Relaxed structures: Fm-3m TaC(100) on Fm-3m Rb2O(111)

12 cells of TaC(100) on 6 of Rb2O(111), with [011] along [10-1]; the film is strained by +2.5% and −4.3% in the plane and +0.4% along its normal. The learned potential PET-MAD placed the film on the substrate, for up to three pairs of terminations. DFT then relaxed up to 6 Å on each side of the interface, with the rest of the substrate held and the rest of the film rigid, and the same atoms of each slab alone.

The interface (72 C, 30 O, 60 Rb and 72 Ta atoms), relaxed in r2SCAN+rVV10:
234
Lattice="-9.4834 0 0 2.3708 -12.3193 0 0 0 46.08" pbc="T T F"
Rb -4.736 -10.954 6.92
Rb 0.005 -10.954 6.92
Rb -7.107 -6.848 6.92
Rb -2.366 -6.848 6.92
Rb -4.736 -2.742 6.92
Rb 0.005 -2.742 6.92
O -7.119 -9.582 8.089
O -2.377 -9.582 8.089
O -4.748 -5.475 8.089
O -0.007 -5.475 8.089
O -7.119 -1.369 8.089
O -2.377 -1.369 8.089
Rb -4.739 -8.214 9.037
Rb 0.003 -8.214 9.037
Rb -7.11 -4.108 9.037
Rb -2.368 -4.108 9.037
Rb -9.48 -0.002 9.037
Rb -4.739 -0.002 9.037
Rb -7.112 -9.583 11.002
Rb -2.371 -9.583 11.002
Rb -4.742 -5.476 11.002
Rb 0 -5.476 11.002
Rb -7.112 -1.37 11.002
Rb -2.371 -1.37 11.002
O -4.742 -8.213 11.983
O 0 -8.213 11.983
O -7.113 -4.106 11.983
O -2.371 -4.106 11.983
O -4.742 0 11.983
O 0 0 11.983
Rb -4.742 -10.95 12.951
Rb 0 -10.95 12.951
Rb -7.113 -6.844 12.951
Rb -2.371 -6.844 12.951
Rb -4.742 -2.738 12.951
Rb 0 -2.738 12.951
Rb -4.742 -8.213 14.887
Rb 0 -8.213 14.887
Rb -7.113 -4.106 14.887
Rb -2.371 -4.106 14.887
Rb -4.742 0 14.887
Rb 0 0 14.887
O -4.742 -10.95 15.855
O 0 -10.95 15.855
O -7.113 -6.844 15.855
O -2.371 -6.844 15.855
O -4.742 -2.738 15.855
O 0 -2.738 15.855
Rb -7.113 -9.582 16.823
Rb -2.371 -9.582 16.823
Rb -4.742 -5.475 16.823
Rb 0 -5.475 16.823
Rb -7.113 -1.369 16.823
Rb -2.371 -1.369 16.823
Rb -4.742 -10.95 18.759
Rb 0 -10.95 18.759
Rb -7.113 -6.844 18.759
Rb -2.371 -6.844 18.759
Rb -4.742 -2.738 18.759
Rb 0 -2.738 18.759
O -7.113 -9.582 19.727
O -2.371 -9.582 19.727
O -4.742 -5.475 19.727
O 0 -5.475 19.727
O -7.113 -1.369 19.727
O -2.371 -1.369 19.727
Rb -4.731 -8.206 20.703
Rb -0.01 -8.205 20.71
Rb -7.104 -4.103 20.705
Rb -2.382 -4.106 20.697
Rb -4.738 -0.006 20.698
Rb -0.004 -0.007 20.711
Rb -7.111 -9.577 22.645
Rb -2.37 -9.611 22.687
Rb -4.747 -5.476 22.711
Rb -0.003 -5.446 22.668
Rb -7.107 -1.354 22.674
Rb -2.375 -1.375 22.683
O 2.369 -12.305 23.528
O -4.744 -8.239 23.492
O 0.006 -8.203 23.517
O -7.121 -4.075 23.496
O -2.37 -4.095 23.473
O -4.737 -0.018 23.503
Rb -4.782 -10.925 24.71
Rb 0.045 -10.944 24.708
Rb -7.16 -6.873 24.721
Rb -2.334 -6.874 24.702
Rb -4.755 -2.716 24.723
Rb 0.022 -2.706 24.727
C -5.421 -10.6 27.944
C -2.278 -10.613 27.946
C 0.885 -10.607 27.916
C -2.079 -7.524 27.921
C -5.04 -4.446 27.917
C -8.004 -1.372 27.913
C -1.686 -1.376 27.947
C -5.244 -7.528 27.962
C 1.101 -7.516 27.951
C -8.208 -4.452 27.963
C -1.866 -4.442 27.964
C -4.831 -1.366 27.954
Ta -7.121 -12.157 28.16
Ta -3.946 -12.156 28.183
Ta -0.804 -12.159 28.183
Ta -6.906 -9.062 28.181
Ta -3.754 -9.061 28.176
Ta -0.59 -9.058 28.167
Ta -6.715 -5.978 28.202
Ta -3.557 -5.976 28.187
Ta -0.38 -5.975 28.192
Ta -6.532 -2.916 28.182
Ta -3.345 -2.909 28.196
Ta -0.206 -2.914 28.212
C -7.118 -12.15 30.253
C -0.813 -12.167 30.256
C -3.926 -12.125 30.257
Ta -5.486 -10.66 30.308
Ta -2.227 -10.561 30.312
Ta 0.897 -10.6 30.307
C -3.774 -9.086 30.253
C -0.597 -9.071 30.256
C -6.888 -9.044 30.255
Ta 1.034 -7.58 30.317
Ta -5.187 -7.483 30.319
Ta -2.068 -7.521 30.315
C -6.737 -6.007 30.27
C -3.56 -5.99 30.269
C -0.367 -5.963 30.264
Ta -1.93 -4.501 30.326
Ta -8.15 -4.401 30.328
Ta -5.033 -4.44 30.323
C -6.524 -2.909 30.268
C -3.332 -2.884 30.267
C -0.22 -2.927 30.276
Ta -7.995 -1.359 30.316
Ta -4.894 -1.42 30.316
Ta -1.633 -1.319 30.321
Ta -7.112 -12.145 32.474
Ta -3.952 -12.147 32.474
Ta -0.79 -12.145 32.477
C -5.43 -10.603 32.531
C -2.273 -10.609 32.532
C 0.887 -10.608 32.535
Ta -6.919 -9.072 32.473
Ta -3.752 -9.066 32.477
Ta -0.592 -9.067 32.475
C -5.238 -7.531 32.536
C -2.075 -7.529 32.538
C 1.091 -7.524 32.535
Ta -6.714 -5.986 32.483
Ta -3.557 -5.989 32.48
Ta -0.398 -5.992 32.479
C -8.201 -4.45 32.539
C -5.038 -4.448 32.541
C -1.874 -4.444 32.539
Ta -6.52 -2.907 32.48
Ta -3.359 -2.907 32.479
Ta -0.196 -2.905 32.483
C -8.003 -1.368 32.537
C -4.838 -1.364 32.535
C -1.681 -1.369 32.535
C -7.112 -12.147 34.743
C -3.951 -12.147 34.743
C -0.79 -12.147 34.743
Ta -5.433 -10.607 34.743
Ta -2.272 -10.607 34.743
Ta 0.889 -10.607 34.743
C -6.915 -9.067 34.743
C -3.754 -9.067 34.743
C -0.592 -9.067 34.743
Ta -5.235 -7.527 34.743
Ta -2.074 -7.527 34.743
Ta 1.087 -7.527 34.743
C -6.717 -5.987 34.743
C -3.556 -5.987 34.743
C -0.395 -5.987 34.743
Ta -8.199 -4.447 34.743
Ta -5.038 -4.447 34.743
Ta -1.877 -4.447 34.743
C -6.52 -2.908 34.743
C -3.358 -2.908 34.743
C -0.197 -2.908 34.743
Ta -8.001 -1.367 34.743
Ta -4.84 -1.367 34.743
Ta -1.679 -1.367 34.743
Ta -7.111 -12.146 36.918
Ta -3.949 -12.146 36.918
Ta -0.788 -12.146 36.918
Ta -6.913 -9.066 36.918
Ta -3.752 -9.066 36.918
Ta -0.591 -9.066 36.918
Ta -6.715 -5.986 36.918
Ta -3.554 -5.986 36.918
Ta -0.393 -5.986 36.918
Ta -6.518 -2.906 36.918
Ta -3.357 -2.906 36.918
Ta -0.196 -2.906 36.918
C -5.43 -10.604 36.999
C -2.268 -10.604 36.999
C 0.893 -10.604 36.999
C -5.232 -7.524 36.999
C -2.071 -7.524 36.999
C 1.09 -7.524 36.999
C -8.196 -4.444 36.999
C -5.034 -4.444 36.999
C -1.873 -4.444 36.999
C -7.998 -1.364 36.999
C -4.837 -1.364 36.999
C -1.676 -1.364 36.999
Ta -5.425 -10.601 39.061
Ta -2.264 -10.601 39.061
Ta 0.897 -10.601 39.061
Ta -5.228 -7.521 39.061
Ta -2.067 -7.521 39.061
Ta 1.095 -7.521 39.061
Ta -8.191 -4.441 39.061
Ta -5.03 -4.441 39.061
Ta -1.869 -4.441 39.061
Ta -7.994 -1.361 39.061
Ta -4.832 -1.361 39.061
Ta -1.671 -1.361 39.061
C -7.105 -12.141 39.296
C -3.944 -12.141 39.296
C -0.782 -12.141 39.296
C -6.907 -9.062 39.296
C -3.746 -9.062 39.296
C -0.585 -9.062 39.296
C -6.71 -5.982 39.296
C -3.548 -5.982 39.296
C -0.387 -5.982 39.296
C -6.512 -2.902 39.296
C -3.351 -2.902 39.296
C -0.19 -2.902 39.296

The strained slab of Fm-3m TaC(100) alone (72 C and 72 Ta atoms), relaxed in r2SCAN+rVV10:
144
Lattice="-9.4834 0 0 2.3708 -12.3193 0 0 0 25.6" pbc="T T F"
C -5.439 -10.598 7.134
C -2.278 -10.598 7.134
C 0.883 -10.598 7.134
C -5.242 -7.518 7.134
C -2.08 -7.518 7.134
C 1.081 -7.518 7.134
C -8.205 -4.438 7.134
C -5.044 -4.438 7.134
C -1.883 -4.438 7.134
C -8.008 -1.359 7.134
C -4.846 -1.359 7.134
C -1.685 -1.359 7.134
Ta -7.118 -12.138 7.355
Ta -3.957 -12.138 7.355
Ta -0.796 -12.138 7.355
Ta -6.921 -9.058 7.355
Ta -3.76 -9.058 7.355
Ta -0.599 -9.058 7.355
Ta -6.723 -5.978 7.355
Ta -3.562 -5.978 7.355
Ta -0.401 -5.978 7.355
Ta -6.526 -2.898 7.355
Ta -3.365 -2.898 7.355
Ta -0.203 -2.898 7.355
C -7.119 -12.138 9.43
C -3.958 -12.138 9.43
C -0.797 -12.138 9.43
C -6.922 -9.059 9.43
C -3.76 -9.059 9.43
C -0.599 -9.059 9.43
C -6.724 -5.979 9.43
C -3.563 -5.979 9.43
C -0.402 -5.979 9.43
C -6.526 -2.899 9.43
C -3.365 -2.899 9.43
C -0.204 -2.899 9.43
Ta -5.439 -10.598 9.495
Ta -2.278 -10.598 9.495
Ta 0.883 -10.598 9.495
Ta -5.242 -7.518 9.495
Ta -2.081 -7.518 9.495
Ta 1.08 -7.518 9.495
Ta -8.206 -4.439 9.495
Ta -5.044 -4.439 9.495
Ta -1.883 -4.439 9.495
Ta -8.008 -1.359 9.495
Ta -4.847 -1.359 9.495
Ta -1.686 -1.359 9.495
Ta -7.118 -12.137 11.647
Ta -3.957 -12.137 11.647
Ta -0.796 -12.137 11.647
Ta -6.92 -9.057 11.647
Ta -3.759 -9.057 11.647
Ta -0.598 -9.057 11.647
Ta -6.723 -5.977 11.647
Ta -3.562 -5.977 11.647
Ta -0.4 -5.977 11.647
Ta -6.525 -2.897 11.647
Ta -3.364 -2.897 11.647
Ta -0.203 -2.897 11.647
C -5.438 -10.597 11.712
C -2.277 -10.597 11.712
C 0.884 -10.597 11.712
C -5.241 -7.517 11.712
C -2.08 -7.517 11.712
C 1.081 -7.517 11.712
C -8.204 -4.437 11.712
C -5.043 -4.437 11.712
C -1.882 -4.437 11.712
C -8.007 -1.357 11.712
C -4.846 -1.357 11.712
C -1.685 -1.357 11.712
C -7.119 -12.138 13.916
C -3.957 -12.138 13.916
C -0.796 -12.138 13.916
Ta -5.439 -10.598 13.916
Ta -2.278 -10.598 13.916
Ta 0.883 -10.598 13.916
C -6.921 -9.058 13.916
C -3.76 -9.058 13.916
C -0.599 -9.058 13.916
Ta -5.242 -7.518 13.916
Ta -2.08 -7.518 13.916
Ta 1.081 -7.518 13.916
C -6.723 -5.979 13.916
C -3.562 -5.979 13.916
C -0.401 -5.979 13.916
Ta -8.205 -4.439 13.916
Ta -5.044 -4.439 13.916
Ta -1.883 -4.439 13.916
C -6.526 -2.899 13.916
C -3.365 -2.899 13.916
C -0.203 -2.899 13.916
Ta -8.008 -1.359 13.916
Ta -4.846 -1.359 13.916
Ta -1.685 -1.359 13.916
Ta -7.117 -12.137 16.091
Ta -3.956 -12.137 16.091
Ta -0.794 -12.137 16.091
Ta -6.919 -9.057 16.091
Ta -3.758 -9.057 16.091
Ta -0.597 -9.057 16.091
Ta -6.722 -5.977 16.091
Ta -3.561 -5.977 16.091
Ta -0.399 -5.977 16.091
Ta -6.524 -2.897 16.091
Ta -3.363 -2.897 16.091
Ta -0.202 -2.897 16.091
C -5.436 -10.595 16.171
C -2.275 -10.595 16.171
C 0.887 -10.595 16.171
C -5.238 -7.515 16.171
C -2.077 -7.515 16.171
C 1.084 -7.515 16.171
C -8.202 -4.435 16.171
C -5.041 -4.435 16.171
C -1.879 -4.435 16.171
C -8.004 -1.355 16.171
C -4.843 -1.355 16.171
C -1.682 -1.355 16.171
Ta -5.431 -10.592 18.233
Ta -2.27 -10.592 18.233
Ta 0.891 -10.592 18.233
Ta -5.234 -7.512 18.233
Ta -2.073 -7.512 18.233
Ta 1.089 -7.512 18.233
Ta -8.197 -4.432 18.233
Ta -5.036 -4.432 18.233
Ta -1.875 -4.432 18.233
Ta -8 -1.353 18.233
Ta -4.839 -1.353 18.233
Ta -1.677 -1.353 18.233
C -7.111 -12.133 18.469
C -3.95 -12.133 18.469
C -0.789 -12.133 18.469
C -6.913 -9.053 18.469
C -3.752 -9.053 18.469
C -0.591 -9.053 18.469
C -6.716 -5.973 18.469
C -3.555 -5.973 18.469
C -0.393 -5.973 18.469
C -6.518 -2.893 18.469
C -3.357 -2.893 18.469
C -0.196 -2.893 18.469
